Relaxed structures: amorphous Ge20P10Se40Te30

A learned potential made each cell by melting and quenching, and DFT then relaxed it at 0 K.

A cell of the glass, with its volume free (Ge20P10Se40Te30), relaxed in r2SCAN+rVV10:
100
Lattice="14.6257 0 0 0 14.6257 0 0 0 14.6257" pbc="T T T"
Se 13.249 3.77 0.061
Se 2.565 4.728 0.092
Se 2.23 0.98 0.209
Se 5.014 12.849 0.629
Te 11.642 10.981 0.686
Ge 6.762 3.52 1.086
Ge 0.385 5.108 1.081
Se 10.836 0.41 1.18
Se 0.271 7.48 1.262
P 8.723 8.963 1.277
Ge 6.757 11.62 1.644
Se 9.064 3.604 1.721
Se 0.963 12.04 1.701
Se 6.139 1.349 1.807
Ge 3.777 1.624 1.897
P 6.752 8.176 1.88
P 3.454 4.007 2.039
Ge 9.381 5.936 2.018
Ge 1.234 14.392 2.01
Se 5.406 5.044 2.367
Se 8.223 13.204 2.667
P 12.276 14.085 2.725
Se 11.603 6.234 2.83
Se 13.983 0.914 2.946
Se 6.032 9.923 3.175
Te 12.744 10.327 3.195
Se 0.357 4.232 3.277
Se 7.766 6.859 3.53
Se 3.005 0.156 3.601
P 2.496 4.545 4.017
Te 10.996 8.441 4.058
P 10.855 0.355 4.233
Se 3.1 6.647 4.17
Te 11.399 2.828 4.416
Te 2.161 9.924 4.777
Ge 7.698 12.89 4.979
Te 0.457 7.702 5.458
Te 0.944 12.196 5.493
Se 9.008 10.993 5.65
Se 4.833 3.506 5.791
Te 5.334 12.168 5.878
Se 7.93 0.497 5.986
Te 7.362 4.071 6.187
Se 11.647 14.049 6.199
Te 9.958 6.11 6.373
Te 5.905 7.988 6.587
Te 12.896 8.998 6.596
Ge 12.793 2.831 6.665
P 1.21 4.128 6.815
Ge 6.998 10.357 6.808
Te 3.737 1.446 6.938
Te 0.569 1.656 6.931
Se 13.725 5.031 6.981
Ge 9.833 0.482 7.401
Ge 7.708 6.276 7.534
Te 1.904 12.933 8.106
Te 10.591 2.938 8.28
Te 3.477 10.671 8.344
Te 11.044 11.23 8.65
Se 2.227 4.717 8.818
Te 0.005 9.115 8.8
Se 7.584 10.871 9.033
Ge 3.523 2.735 9.193
Se 5.472 14.028 9.527
Se 9.007 14.403 9.503
Ge 5.465 11.669 9.778
Se 12.963 14.493 9.937
Te 5.949 3.18 10.021
Te 8.097 6.06 10.135
Se 12.009 6.231 10.084
Te 10.122 7.945 10.133
Ge 10.947 13.242 10.208
Ge 11.967 1.962 10.443
Te 12.966 10.468 10.597
Te 2.643 8.471 10.702
Se 2.363 1.436 10.837
Te 5.08 7.289 10.753
Se 13.913 3.312 10.874
Ge 4.095 14.516 11.399
Te 1.15 6.392 11.871
Se 6.124 10.96 11.946
Se 2.765 12.706 12.229
P 11.639 5.708 12.286
P 5.111 3.008 12.423
Se 10.506 12.63 12.509
Te 10.611 2.035 12.643
P 13.564 4.691 12.639
Te 0.556 10.29 12.877
Se 5.549 0.842 13.015
Se 7.029 3.889 13.346
Se 12.09 7.552 13.529
Ge 4.363 11.384 13.462
Te 5.609 7.515 13.566
Ge 14.456 7.86 13.569
Se 13.94 14.093 13.553
Ge 11.592 14.46 13.621
Te 3.561 9.043 14.391
Se 7.979 10.584 14.48
Se 8.984 7.089 14.571
Ge 13.944 11.907 14.565

A cell of the glass, with its volume free (Ge20P10Se40Te30), relaxed in r2SCAN+rVV10:
100
Lattice="14.6266 0 0 0 14.6266 0 0 0 14.6266" pbc="T T T"
Se 2.746 4.828 0.116
Se 10.674 3.722 0.371
Ge 5.488 7.982 0.36
Se 4.099 0.769 0.534
Te 6.457 4.032 0.535
Ge 9.843 6.231 0.564
Se 8.629 13.357 0.597
Te 3.109 8.731 1.068
Ge 7.36 11.422 1.117
Se 0.202 2.213 1.304
Ge 13.706 0.111 1.531
Ge 2.109 0.859 1.686
Ge 12.452 8.613 1.718
Se 0.033 7.663 1.769
Se 5.2 11.971 1.787
Se 12.359 11.007 1.881
Se 1.01 13.398 2.041
Te 6.429 6.249 2.232
Ge 5.624 14.396 2.365
Se 8.478 9.98 2.835
Te 11.476 14.569 2.859
Se 1.15 4.958 3.241
Ge 10.891 10.438 3.635
Te 8.188 2.361 3.706
Se 4.279 3.14 3.664
Te 1.724 10.533 3.695
P 14.608 6.812 3.843
Se 11.384 8.112 3.813
P 2.888 1.404 3.862
Te 4.013 6.804 4.088
Se 12.497 3.57 4.223
P 3.965 14.206 4.294
P 5.519 10.019 4.652
P 7.593 10.811 4.867
Se 7.955 12.9 4.869
Ge 11.668 1.456 4.965
Ge 0.139 3.72 5.015
Ge 6.018 2.328 5.144
Te 1.73 8.265 5.283
Se 1.212 1.561 5.372
Te 6.283 7.854 5.601
Te 0.646 12.147 5.743
Te 10.972 11.911 5.773
Se 9.509 1.869 5.906
Se 5.168 0.308 6.069
Se 8.52 9.541 6.382
Te 9.78 6.329 6.599
Te 4.42 11.156 6.603
Te 13.226 10.631 6.697
Se 12.839 0.547 6.834
Te 3.187 4.823 6.905
Se 6.426 3.828 6.998
Te 0.425 5.239 7.149
Te 11.939 4.817 7.497
P 5.646 2.496 8.694
Se 7.719 14.535 8.732
Te 11.43 1.594 8.751
Te 8.216 6.343 8.829
Te 5.761 10.201 8.781
Te 3.164 3.063 9.103
P 11.437 8.365 9.06
Te 4.305 7.911 9.174
Se 10.072 11.891 9.301
Se 4.238 13.697 9.635
Se 1.568 10.938 9.72
Ge 9.887 14.24 9.731
Te 12.349 6.21 9.878
Te 9.113 8.621 10.147
Te 7.077 3.44 10.551
Te 2.138 5.649 10.61
Se 12.836 9.301 10.591
Ge 6.379 14.123 10.665
Te 14.223 2.08 10.785
Ge 2.665 9.114 10.82
Se 13.282 13.02 10.855
Ge 11.654 11.331 10.956
Ge 2.967 12.28 11.052
Se 11.06 3.308 11.44
Se 1.115 7.749 11.898
Se 6.951 12.146 11.86
Se 9.827 0.226 12.052
Te 5.855 1.59 12.157
Se 1.661 2.119 12.313
Se 3.995 10.515 12.365
Se 1.885 13.706 12.629
Te 5.278 6.764 12.697
P 12.833 2.848 12.795
Ge 1.401 4.404 12.785
Se 9.263 6 12.78
Ge 8.983 12.832 12.911
Se 10.49 10.987 13.009
Ge 14.382 12.661 12.951
P 9.428 3.773 13.141
Se 13.769 4.937 13.299
P 4.645 4.523 13.524
Se 0.181 10.493 13.743
Te 7.477 9.44 14.063
Se 12.817 14.071 14.077
Se 11.611 7.783 14.347
Ge 2.549 11.178 14.467

A cell of the glass, with its volume free (Ge20P10Se40Te30), relaxed in r2SCAN+rVV10:
100
Lattice="14.7457 0 0 0 14.7457 0 0 0 14.7457" pbc="T T T"
Se 6.886 0.379 0.218
Se 10.648 4.495 0.163
Se 7.629 6.666 0.333
P 14.361 11.88 0.678
Te 11.876 12.155 0.844
P 8.825 3.483 0.981
Te 0.571 14.16 1.028
Se 3.079 1.904 1.121
Te 1.888 4.281 1.364
Ge 1.376 8.885 1.5
Ge 8.687 8.45 1.6
P 7.236 4.921 1.745
Ge 11.463 1.144 1.779
Se 0.354 6.822 1.965
Se 3.672 8.917 2.193
Se 13.172 2.669 2.442
Se 9.3 2.032 2.609
Se 0.155 10.695 2.555
Te 6.093 12.626 2.552
Te 10.998 7.978 2.676
Se 11.461 13.74 2.792
Te 4.037 4.854 2.999
Se 7.038 9.171 3.14
Te 3.559 12.453 3.527
Se 8.278 5.352 3.719
Ge 3.417 7.194 3.841
Te 0.104 13.934 4.26
Te 3.002 0.35 4.467
Ge 13.671 1.493 4.48
Ge 7.173 7.323 4.597
Te 9.77 11.608 4.559
Te 5.789 1.176 4.666
Te 1.006 7.392 4.85
Te 7.464 13.136 4.941
Ge 10.249 9.095 4.958
Se 11.598 0.898 5.576
Se 5.049 7.227 5.644
Te 11.937 5.13 5.782
Se 12.501 9.239 5.857
Se 2.434 3.298 5.975
Ge 0.157 2.653 6.329
Se 8.751 7.785 6.335
Ge 10.686 2.944 6.448
Te 8.094 3.35 6.442
Te 2.922 10.477 7.013
Ge 5.505 0.924 7.23
Te 1.858 7.932 7.441
P 3.605 14.268 7.465
Te 13.749 4.536 7.72
Se 0.225 0.795 7.897
Ge 12.168 10.26 7.97
Se 10.361 11.826 8.102
Se 7.564 14.737 8.127
P 2.696 3.036 8.247
Te 6.848 10.737 8.48
Se 14.241 11.283 8.565
P 2.318 0.925 8.686
Te 5.127 3.073 8.71
Se 10.649 2.478 8.793
P 8.522 3.323 8.912
Ge 4.402 9.861 9.012
Te 4.994 7.302 9.107
Te 8.916 5.775 9.304
Se 11.566 8.488 9.423
Ge 6.554 13.168 9.583
Se 4.235 13.396 9.598
Se 1.433 5.676 9.918
P 10.385 12.11 10.369
Se 8.122 9.516 10.553
Te 0.507 7.907 10.847
Ge 13.883 12.138 10.777
Se 11.986 13.586 10.946
Ge 6.54 7.788 11.141
Se 3.334 10.402 11.065
Te 3.566 5.252 11.239
Ge 11.311 10.037 11.211
Se 1.15 13.217 11.369
Te 12.32 5.723 11.618
Se 7.718 5.768 11.565
Se 7.553 13.316 11.751
Se 8.918 2.495 12.034
Se 12.799 3.24 11.965
Se 4.192 0.683 12.086
Se 13.346 10.385 12.338
P 5.257 10.58 12.252
Se 2.099 3.426 12.429
Te 9.762 8.584 12.794
Te 0.055 0.056 13.059
P 1.019 7.173 13.169
Se 5.445 8.487 13.152
Ge 5.745 14.022 13.156
Ge 10.942 2.725 13.29
Ge 3.81 2.388 13.685
Se 5.683 3.954 13.667
Ge 7.505 2.444 13.942
Se 1.421 9.311 13.893
Te 13.371 6.61 14.028
Se 11.277 0.591 14.242
Te 4.448 11.942 14.173
Te 8.657 10.386 14.585

A cell of the glass, with its volume free (Ge20P10Se40Te30), relaxed in r2SCAN+rVV10:
100
Lattice="14.7682 0 0 0 14.7682 0 0 0 14.7682" pbc="T T T"
Te 1.558 3.565 0.098
Te 8.52 10.154 0.128
Te 8.365 3.111 0.42
Se 1.417 11.254 0.449
Se 1.852 7.763 0.564
Se 5.096 9.41 0.578
Te 7.224 12.458 0.786
Se 9.843 5.134 0.918
Se 4.158 14.207 1.085
Te 13.176 6.202 1.221
Ge 1.905 13.469 1.219
Se 10.253 1.493 1.279
P 3.504 4.774 1.268
Se 4.749 2.863 1.368
Ge 2.92 9.721 1.435
Te 13.086 14.041 1.676
Te 14.315 3.806 1.967
Se 10.633 8.584 2.233
Ge 12.04 10.52 2.239
P 11.076 2.644 3.049
P 9.602 4.355 3.051
Te 14.436 9.939 3.064
Ge 12.193 7.186 3.383
Se 14.455 0.468 3.497
Se 6.711 1.519 3.517
Se 5.289 6.852 3.52
P 4.98 3.013 3.617
Te 10.798 12.35 3.643
Se 1.4 13.607 3.586
Se 2.969 10.212 3.734
Te 7.09 10.291 4.172
Se 3.152 1.8 4.324
P 10.878 5.571 4.469
Ge 4.912 8.99 4.455
Se 1.821 5.65 4.604
Se 10.125 1.658 4.931
Te 13.611 8.396 5.19
Ge 3.951 6.293 5.426
P 9.279 6.67 5.532
Se 4.695 13.532 5.51
Ge 6.446 0.401 5.589
Te 13.005 4.454 5.617
Se 8.307 13.678 5.612
Ge 2.476 3.631 5.735
Te 12.678 12.724 5.693
Ge 6.551 12.107 5.937
Se 9.994 9.692 6.32
P 8.28 4.874 6.374
Se 4.146 8.366 6.624
Se 0.365 2.795 6.672
Ge 11.227 2.846 6.687
Se 4.5 4.509 6.902
P 10.642 7.625 7.078
Te 1.755 10.981 7.109
Ge 11.606 11.097 7.441
Se 6.795 5.991 7.536
Te 0.509 13.476 7.698
Te 6.457 1.862 7.79
Se 12.097 1.036 8.026
Se 9.788 4.149 8.027
Se 6.647 11.071 8.07
Ge 1.035 3.727 8.809
Se 12.99 9.932 8.996
Te 8.158 0.198 9.141
Se 2.531 2.017 9.204
Te 9.271 7.952 9.157
Se 10.665 12.448 9.183
Te 1.476 6.195 9.322
Se 4.364 14.018 9.275
Ge 6.507 12.963 9.543
Se 13.373 3.9 9.62
Te 2.695 10.222 9.579
P 12.71 1.712 10.114
Se 4.818 4.682 10.434
Te 0.506 13.52 10.44
P 12.05 11.303 10.601
Ge 2.958 12.634 10.555
Ge 4.568 2.199 10.663
Te 10.168 6.147 11.015
Te 10.693 2.28 11.516
Te 7.094 4.821 11.526
Se 7.014 11.661 11.473
Te 4.369 8.174 11.653
Se 10.587 9.902 11.719
Ge 13.712 4.837 11.921
Te 1.539 5.155 12.023
Te 12.602 7.191 11.969
Te 6.995 7.62 12.102
Se 3.085 1.677 12.739
Se 3.63 12.438 12.808
Se 6.563 0.583 12.961
Se 10.039 13.556 13.014
Ge 7.654 13.26 13.135
Te 12.615 2.93 13.406
Ge 4.314 14.626 13.484
Ge 10.482 11.29 13.646
Ge 3.944 7.663 14.177
Se 4.867 5.489 14.38
Te 0.209 14.756 14.503
Se 12.577 11.219 14.758

A cell of the glass, with its volume free (Ge20P10Se40Te30), relaxed in r2SCAN+rVV10:
100
Lattice="14.8152 0 0 0 14.8152 0 0 0 14.8152" pbc="T T T"
Se 6.993 2.19 0.223
Se 12.101 9.447 0.235
Te 4.249 5.035 0.333
Ge 9.038 3.376 0.545
Se 14.446 12.897 0.525
P 12.236 2.544 0.802
Ge 12.521 7.3 1.238
P 12.028 0.401 1.256
Te 6.107 8.701 1.399
Te 2.038 1.796 1.738
Se 9.872 14.516 1.662
P 3.745 9.52 1.823
Se 9.192 10.51 1.817
P 4.616 11.595 1.821
P 11.495 10.563 2.111
Te 5.845 6.165 2.336
Se 14.596 7.254 2.405
Te 10.718 3.423 2.59
Se 2.799 12.714 2.617
Se 10.824 7.13 2.909
Te 4.214 0.655 2.955
Se 13.004 14.804 3.232
Te 7.212 13.666 3.254
Te 6.29 2.635 3.437
Te 14.471 11.194 3.615
Se 2.856 4.925 3.806
P 11.433 9.071 3.803
Ge 1.405 3.05 3.933
Ge 8.627 11.516 3.921
Ge 10.703 14.393 3.903
Ge 13.756 8.761 4.056
Se 3.543 9.265 4.115
Se 13.954 3.782 4.337
Ge 2.126 11.145 4.369
Se 10.68 12.255 4.905
Ge 7.41 0.866 5.002
Te 8.585 4.514 5.058
Se 9.73 1.104 5.492
Te 7.375 9.896 5.546
Se 1.633 1.614 5.837
Te 2.94 5.657 6.234
Te 5.902 12.21 6.171
Ge 14.273 2.449 6.28
Te 11.1 4.475 6.263
Te 14.335 7.956 6.479
Se 5.221 4.488 6.641
Se 12.78 0.657 6.751
Te 10.679 7.201 6.779
Te 1.945 12.041 6.811
Te 7.914 6.538 6.882
Te 6.159 0.946 7.332
Te 13.717 10.405 7.608
Se 4.469 8.881 7.761
Ge 4.199 11.237 7.866
Se 14.106 4.105 8.05
Te 11.008 10.312 8.022
Se 9.44 13.329 8.167
Ge 11.827 1.428 8.848
Se 9.637 2.389 8.805
Ge 8.226 0.436 8.874
Ge 5.049 4.418 9.054
Se 3.173 5.838 9.509
Se 7.271 10.629 9.595
Te 3.62 2.307 9.67
Se 0.293 1.311 9.76
P 13.44 2.886 9.811
Ge 3.582 8.133 9.839
P 10.609 5.911 9.89
Te 12.875 6.985 9.905
Se 7.104 4.634 10.031
Se 3.822 12.056 10.091
Ge 8.598 12.492 10.247
Se 11.776 14.376 10.341
Te 8.921 7.701 10.367
Te 1.126 8.666 10.521
Ge 10.695 9.641 10.557
Se 7.452 14.419 11.005
Ge 5.512 10.788 11.175
Ge 13.916 14.758 11.262
Se 0.081 12.609 11.393
Se 12.656 8.858 11.635
Se 4.99 8.551 11.72
Se 10.631 4.641 11.78
Se 10.107 11.587 11.848
Se 2.866 2.958 12.051
Te 0.802 4.451 12.18
Te 7.012 2.906 12.545
Te 5.638 5.331 12.841
Te 1.54 7.055 12.753
P 10.726 6.327 13.298
Se 6.199 11.717 13.255
Se 14.043 1.058 13.379
Ge 1.167 12.686 13.501
Se 2.279 10.595 13.624
Se 3.076 14.098 13.776
Se 10.689 2.313 13.934
Ge 4.078 11.992 14.333
P 12.852 14.118 14.27
Se 12.646 5.623 14.389
Te 8.788 5.914 14.787

A cell of the glass, with its volume free (Ge20P10Se40Te30), relaxed in r2SCAN+rVV10:
100
Lattice="14.6261 0 0 0 14.6261 0 0 0 14.6261" pbc="T T T"
P 8.399 12.204 0.044
Se 8.499 6.779 0.076
P 1.113 14.147 0.057
Se 4.668 1.256 0.216
Se 1.18 3.23 0.293
Se 1.919 8.358 0.675
Se 9.319 10.184 0.774
Se 8.076 3.072 1.089
Se 4.861 4.664 1.393
Ge 9.091 5.128 1.696
Te 5.57 8.654 2.093
Te 9.3 13.456 2.114
Ge 4.664 2.467 2.314
Te 11.531 4.723 2.294
Te 3.586 12.572 2.26
Te 14.048 14.187 2.435
Te 11.675 8.069 2.595
Ge 5.738 6.191 3.021
Te 8.179 9.604 2.986
Te 12.269 10.855 3.256
Se 7.418 12.172 3.258
Te 0.646 6.025 3.427
Ge 1.261 12.618 3.389
Se 6.556 1.672 3.531
Se 2.679 2.202 3.573
Se 7.962 5.736 3.711
Te 0.293 10.214 3.707
Te 10.659 2.145 3.813
Te 2.565 7.655 4.534
P 5.624 14.54 4.633
Se 4.457 6.034 5.037
Se 14.465 2.435 5.135
Te 12.859 13.523 5.067
Te 10.924 7.778 5.248
Te 10.213 14.179 5.211
Ge 3.499 0.755 5.298
Te 4.936 10.223 5.353
Ge 14.624 4.751 5.588
Te 10.426 10.519 5.647
Te 2.019 13.306 5.775
Ge 12.188 2.723 5.888
Se 12.338 5.066 6.272
Te 6.77 8.314 6.301
Se 6.905 14.449 6.499
Se 8.851 3.431 6.71
P 5.11 3.265 6.838
Ge 7.049 2.065 7.392
Se 1.639 5.047 7.353
Se 3.515 1.737 7.471
Se 4.776 11.409 7.607
Te 8.456 9.945 7.662
Se 12.522 1.327 7.865
P 1.207 7.214 7.966
Se 0.742 10.736 8.165
Te 12.247 7.982 8.511
Se 5.135 4.721 8.558
Se 3.329 7.881 8.603
Ge 3.043 10.281 8.74
Te 9.111 5.175 8.791
Se 0.274 14.031 9.185
Se 7.173 1.683 9.719
P 11.4 1.98 9.747
Ge 7.043 4.035 9.9
Te 12.676 5.655 9.974
Ge 0.504 6.433 10.085
P 0.285 11.923 10.083
Se 12.651 11.585 10.192
Se 10.843 14.435 10.282
Se 6.174 8.83 10.495
Ge 12.735 9.245 10.686
Se 7.231 12.58 10.658
Se 3.32 11.524 10.791
Se 9.195 7.167 10.968
Te 1.998 4.553 11.087
Ge 0.405 0.621 11.238
Te 13.35 2.629 11.265
Ge 5.589 11.002 11.26
Te 0.659 8.786 11.409
Te 9.141 10.91 11.409
Se 2.695 1.15 11.691
Se 6.564 4.643 12.133
Se 3.683 7.542 12.236
Ge 8.683 5.625 12.634
Ge 10.062 14.396 12.553
Se 10.458 4.058 12.699
P 5.828 8.23 12.699
Te 11.177 8.573 12.684
Se 7.97 0.844 12.904
Se 14.27 13.8 13.016
P 10.152 12.195 13.296
Ge 1.471 5.18 13.557
Se 5.68 10.368 13.565
Ge 14.604 8.265 13.944
Ge 2.44 1.407 14.045
Ge 9.445 2.358 13.982
Se 13.893 6.013 13.968
Se 11.277 0.87 14.313
P 3.159 6.76 14.295
Te 12.939 10.149 14.328
Te 2.706 12.264 14.3
